Relaxed surfaces of SrKSiTe3 (P21/c)

Miller indices refer to the conventional cell with roughly a = 10.1 Å, b = 9.2 Å, c = 12.8 Å, beta = 129.6°. A slab's termination, or an adsorbate's site, needn't be the most stable one. Unless it was free, the lattice is the bulk crystal's, which may come from another functional.

A (100) slab (8 K, 8 Si, 8 Sr and 24 Te atoms), relaxed in r2SCAN:
48
Lattice="9.1606 0 0 0 12.8272 0 0 0 29.3979" pbc="T T F"
K 5.967 6.285 8.142
K 7.774 12.699 8.142
Te 5.054 2.148 8.621
Te 8.85 4.289 8.615
Te 8.687 8.561 8.621
Te 4.891 10.702 8.615
Si 4.162 0.036 9.683
Si 0.418 6.449 9.683
Te 1.642 0.114 9.972
Te 2.938 6.528 9.972
Sr 2.398 3.295 10.438
Sr 2.183 9.708 10.438
Sr 6.981 3.15 11.286
Sr 6.76 9.564 11.286
Te 6.23 6.333 11.769
Te 7.511 12.746 11.769
Si 4.966 0.006 11.878
Si 8.775 6.419 11.878
Te 4.284 2.124 13.063
Te 0.448 4.342 13.05
Te 0.296 8.538 13.063
Te 4.132 10.755 13.05
K 1.379 0.129 13.883
K 3.201 6.542 13.883
K 7.781 6.357 15.514
K 5.96 12.77 15.514
Te 8.712 2.144 16.347
Te 4.876 4.361 16.335
Te 5.029 8.557 16.347
Te 8.865 10.775 16.335
Si 0.386 0.066 17.52
Si 4.194 6.48 17.52
Te 2.93 0.153 17.629
Te 1.65 6.566 17.629
Sr 2.18 3.336 18.112
Sr 2.4 9.749 18.112
Sr 6.763 3.191 18.96
Sr 6.978 9.605 18.96
Te 7.519 6.371 19.426
Te 6.222 12.785 19.426
Si 8.742 0.036 19.715
Si 4.999 6.45 19.715
Te 0.311 2.197 20.782
Te 4.106 4.338 20.777
Te 4.27 8.611 20.782
Te 0.474 10.752 20.777
K 3.194 0.2 21.256
K 1.387 6.614 21.256
